Relaxed point defects in Co2Fe3Ge3 (P63/mcm)

Each is one defect in a periodic cell, named by the atoms that it adds and removes. Nearby atoms may have rearranged, and its site needn't be the most stable one. Unless it was free, the lattice is the bulk crystal's, which may come from another functional.

One interstitial H atom (Co4Fe6Ge6H, net moment 14.8 μB), relaxed in r2SCAN with the lattice free:
17
Lattice="0 0 -4.8787 -3.4092 -5.9049 0 -3.4092 5.9049 0" pbc="T T T"
Co -3.451 -2.044 -4.851
Co -3.451 1.892 -4.851
Fe -5.27 -0.076 -3.624
Ge -2.771 -0.076 -3.642
Fe -0.837 1.301 -3.624
Ge -5.496 2.287 -3.642
Ge -2.086 3.466 -3.642
Fe -4.246 4.452 -3.624
Co -3.451 -2.044 -2.411
Co -3.451 1.892 -2.411
H -3.451 5.829 -2.411
Ge -4.131 -0.076 -1.181
Fe -1.632 -0.076 -1.199
Fe -6.065 1.301 -1.199
Ge -1.406 2.287 -1.181
Ge -4.815 3.466 -1.181
Fe -2.656 4.452 -1.199
